Relaxed structures from a DFT study of C2H6 adsorbed on Si(111), with one H on each top Si atom

They can include metastable forms and reference structures, such as a clean host or a free molecule. Learned potentials proposed many of the starting structures, and made any amorphous part.

A slab (C2H24Si54), relaxed in r2SCAN+rVV10 with the first 27 atoms held:
80
Lattice="11.531 0 0 -5.7655 9.9862 0 0 0 31" pbc="T T F"
H 1.922 1.11 5
H 5.766 1.11 5
H 9.609 1.11 5
H 0 4.438 5
H 3.844 4.438 5
H 7.687 4.438 5
H -1.922 7.767 5
H 1.922 7.767 5
H 5.766 7.767 5
Si 1.922 1.11 6.496
Si 5.766 1.11 6.496
Si 9.609 1.11 6.496
Si 0 4.438 6.496
Si 3.844 4.438 6.496
Si 7.687 4.438 6.496
Si -1.922 7.767 6.496
Si 1.922 7.767 6.496
Si 5.766 7.767 6.496
Si 0 0 7.28
Si 3.844 0 7.28
Si 7.687 0 7.28
Si -1.922 3.329 7.28
Si 1.922 3.329 7.28
Si 5.766 3.329 7.28
Si -3.844 6.657 7.28
Si 0 6.657 7.28
Si 3.844 6.657 7.28
Si 0.001 0 9.629
Si 3.845 -0.001 9.629
Si 7.688 -0.001 9.629
Si -1.921 3.328 9.629
Si 1.922 3.329 9.631
Si 5.766 3.328 9.629
Si -3.843 6.658 9.627
Si 0.002 6.656 9.63
Si 3.843 6.656 9.63
Si 0.002 2.218 10.417
Si 3.845 2.218 10.416
Si 7.688 2.218 10.416
Si -1.921 5.548 10.412
Si 1.923 5.547 10.425
Si 5.767 5.548 10.412
Si -3.842 8.876 10.415
Si 0.001 8.876 10.416
Si 3.845 8.876 10.416
Si 0.002 2.218 12.769
Si 3.845 2.217 12.768
Si 7.689 2.218 12.768
Si -1.922 5.548 12.761
Si 1.923 5.546 12.781
Si 5.769 5.548 12.761
Si -3.842 8.875 12.765
Si 0.001 8.875 12.768
Si 3.845 8.876 12.767
Si 1.924 1.107 13.53
Si 5.767 1.108 13.53
Si 9.611 1.108 13.53
Si -0.006 4.437 13.529
Si 3.853 4.436 13.528
Si 7.689 4.438 13.526
Si -1.92 7.765 13.528
Si 1.924 7.769 13.534
Si 5.768 7.765 13.528
H 1.926 1.096 15.025
H 5.767 1.108 15.026
H 9.612 1.108 15.026
H -0.034 4.439 15.023
H 3.883 4.436 15.022
H 7.69 4.442 15.022
H -1.921 7.761 15.024
H 1.924 7.782 15.029
H 5.768 7.762 15.024
H 1.97 5.4 16.305
H 1.125 3.058 16.77
H 2.878 3.117 16.915
C 1.946 3.492 17.344
C 1.896 5.012 17.324
H 0.963 5.386 17.748
H 2.718 5.446 17.897
H 1.874 3.105 18.362

A slab (C2H24Si54), relaxed in r2SCAN+rVV10 with the first 27 atoms held:
80
Lattice="11.531 0 0 -5.7655 9.9862 0 0 0 31" pbc="T T F"
H 1.922 1.11 5
H 5.766 1.11 5
H 9.609 1.11 5
H 0 4.438 5
H 3.844 4.438 5
H 7.687 4.438 5
H -1.922 7.767 5
H 1.922 7.767 5
H 5.766 7.767 5
Si 1.922 1.11 6.496
Si 5.766 1.11 6.496
Si 9.609 1.11 6.496
Si 0 4.438 6.496
Si 3.844 4.438 6.496
Si 7.687 4.438 6.496
Si -1.922 7.767 6.496
Si 1.922 7.767 6.496
Si 5.766 7.767 6.496
Si 0 0 7.28
Si 3.844 0 7.28
Si 7.687 0 7.28
Si -1.922 3.329 7.28
Si 1.922 3.329 7.28
Si 5.766 3.329 7.28
Si -3.844 6.657 7.28
Si 0 6.657 7.28
Si 3.844 6.657 7.28
Si 0 -0.001 9.63
Si 3.844 0 9.629
Si -1.921 3.329 9.629
Si 1.922 3.328 9.629
Si 5.765 3.329 9.627
Si -3.843 6.657 9.629
Si 0.001 6.657 9.629
Si 3.844 6.659 9.63
Si 1.923 9.985 9.63
Si 0.002 2.218 10.418
Si 3.845 2.219 10.414
Si 7.687 2.219 10.411
Si -1.921 5.547 10.416
Si 1.923 5.547 10.416
Si 5.766 5.547 10.412
Si -3.842 8.876 10.415
Si 0.001 8.876 10.416
Si 3.845 8.876 10.424
Si 0.002 2.218 12.77
Si 3.846 2.219 12.764
Si 7.687 2.22 12.76
Si -1.92 5.547 12.768
Si 1.923 5.547 12.767
Si 5.767 5.545 12.761
Si -3.841 8.876 12.767
Si 0.001 8.876 12.767
Si 3.846 8.876 12.78
Si 1.927 1.109 13.529
Si 5.768 1.109 13.527
Si 9.607 1.114 13.528
Si 0.002 4.437 13.531
Si 3.846 4.438 13.528
Si 7.688 4.436 13.526
Si -1.92 7.766 13.53
Si 1.921 7.764 13.532
Si 5.772 7.761 13.527
H 1.941 1.111 15.024
H 5.771 1.111 15.023
H 9.588 1.135 15.022
H 0.003 4.437 15.027
H 3.849 4.438 15.023
H 7.685 4.434 15.022
H 5.788 7.739 15.021
H -1.921 7.767 15.026
H 1.908 7.757 15.028
H 3.961 8.767 16.34
H -0.076 0.617 16.567
H -5.173 9.066 17.106
C 4.198 9.209 17.311
C 5.593 9.816 17.319
H 3.434 9.96 17.521
H 4.103 8.42 18.06
H 0.062 0.274 18.288

A slab (C2H24Si54), relaxed in r2SCAN+rVV10 with the first 27 atoms held:
80
Lattice="11.531 0 0 -5.7655 9.9862 0 0 0 31" pbc="T T F"
H 1.922 1.11 5
H 5.766 1.11 5
H 9.609 1.11 5
H 0 4.438 5
H 3.844 4.438 5
H 7.687 4.438 5
H -1.922 7.767 5
H 1.922 7.767 5
H 5.766 7.767 5
Si 1.922 1.11 6.496
Si 5.766 1.11 6.496
Si 9.609 1.11 6.496
Si 0 4.438 6.496
Si 3.844 4.438 6.496
Si 7.687 4.438 6.496
Si -1.922 7.767 6.496
Si 1.922 7.767 6.496
Si 5.766 7.767 6.496
Si 0 0 7.28
Si 3.844 0 7.28
Si 7.687 0 7.28
Si -1.922 3.329 7.28
Si 1.922 3.329 7.28
Si 5.766 3.329 7.28
Si -3.844 6.657 7.28
Si 0 6.657 7.28
Si 3.844 6.657 7.28
Si 0.001 0 9.629
Si 3.844 0 9.629
Si 7.687 0.002 9.63
Si -1.923 3.328 9.631
Si 1.922 3.329 9.629
Si 5.767 3.328 9.63
Si -3.843 6.657 9.629
Si 0.001 6.657 9.628
Si 3.844 6.657 9.627
Si 0.001 2.22 10.417
Si 3.845 2.219 10.415
Si 7.688 2.219 10.425
Si -1.92 5.548 10.416
Si 1.923 5.548 10.414
Si 5.766 5.548 10.413
Si -3.843 8.876 10.416
Si 0.001 8.876 10.415
Si 3.844 8.875 10.411
Si 0.001 2.219 12.769
Si 3.844 2.218 12.766
Si 7.688 2.219 12.782
Si -1.919 5.548 12.767
Si 1.925 5.547 12.765
Si 5.766 5.548 12.762
Si -3.842 8.876 12.767
Si 0.001 8.875 12.766
Si 3.845 8.873 12.76
Si 1.923 1.109 13.53
Si 5.763 1.105 13.532
Si 9.614 1.101 13.528
Si 0.004 4.439 13.529
Si 3.847 4.437 13.528
Si 7.688 4.444 13.529
Si -1.92 7.766 13.529
Si 1.924 7.766 13.527
Si 5.766 7.766 13.526
H 1.924 1.109 15.025
H 5.747 1.095 15.027
H 9.627 1.079 15.021
H 0.014 4.447 15.024
H 3.849 4.438 15.024
H 7.678 4.472 15.022
H -1.919 7.767 15.025
H 1.927 7.769 15.023
H 5.763 7.765 15.022
H 7.474 2.437 16.363
H -1.616 3.053 16.502
H 8.348 1.217 17.284
C 8.046 2.267 17.278
C 9.251 3.193 17.357
H 8.948 4.242 17.368
H 7.368 2.421 18.12
H -1.695 3.01 18.26

A slab (C2H24Si54), relaxed in r2SCAN+rVV10 with the first 27 atoms held:
80
Lattice="11.531 0 0 -5.7655 9.9862 0 0 0 31" pbc="T T F"
H 1.922 1.11 5
H 5.766 1.11 5
H 9.609 1.11 5
H 0 4.438 5
H 3.844 4.438 5
H 7.687 4.438 5
H -1.922 7.767 5
H 1.922 7.767 5
H 5.766 7.767 5
Si 1.922 1.11 6.496
Si 5.766 1.11 6.496
Si 9.609 1.11 6.496
Si 0 4.438 6.496
Si 3.844 4.438 6.496
Si 7.687 4.438 6.496
Si -1.922 7.767 6.496
Si 1.922 7.767 6.496
Si 5.766 7.767 6.496
Si 0 0 7.28
Si 3.844 0 7.28
Si 7.687 0 7.28
Si -1.922 3.329 7.28
Si 1.922 3.329 7.28
Si 5.766 3.329 7.28
Si -3.844 6.657 7.28
Si 0 6.657 7.28
Si 3.844 6.657 7.28
Si 0 0 9.63
Si -1.921 3.328 9.63
Si 1.921 3.328 9.629
Si 5.766 3.328 9.627
Si -3.844 6.657 9.629
Si 0 6.657 9.629
Si 3.844 6.657 9.629
Si -1.922 9.985 9.629
Si 1.922 9.985 9.629
Si 0.001 2.218 10.422
Si 3.845 2.219 10.412
Si 7.687 2.219 10.412
Si -1.921 5.547 10.416
Si 1.922 5.547 10.416
Si 5.766 5.546 10.413
Si -3.844 8.875 10.417
Si 0 8.876 10.416
Si 3.844 8.876 10.416
Si 0.001 2.218 12.777
Si 3.846 2.219 12.761
Si 7.687 2.219 12.761
Si -1.921 5.547 12.767
Si 1.923 5.547 12.767
Si 5.766 5.544 12.763
Si -3.844 8.874 12.77
Si 0.001 8.875 12.768
Si 3.844 8.874 12.768
Si 1.929 1.108 13.528
Si 5.767 1.109 13.527
Si 9.605 1.108 13.527
Si 0.002 4.44 13.531
Si 3.845 4.436 13.527
Si 7.689 4.436 13.527
Si -1.921 7.766 13.531
Si 1.923 7.766 13.53
Si 5.765 7.761 13.528
H 1.952 1.112 15.022
H 5.767 1.113 15.022
H 9.582 1.107 15.021
H 3.847 4.434 15.023
H 7.688 4.434 15.023
H 0.003 4.452 15.027
H 5.761 7.745 15.022
H -1.921 7.765 15.027
H 1.924 7.766 15.026
H -0.174 2.224 16.461
H -5.344 9.751 16.467
H 10.372 0.013 17.2
C -0.094 0.227 17.312
C 0.17 1.724 17.369
H 1.236 1.936 17.474
H -0.343 2.188 18.214
H -5.515 9.711 18.218
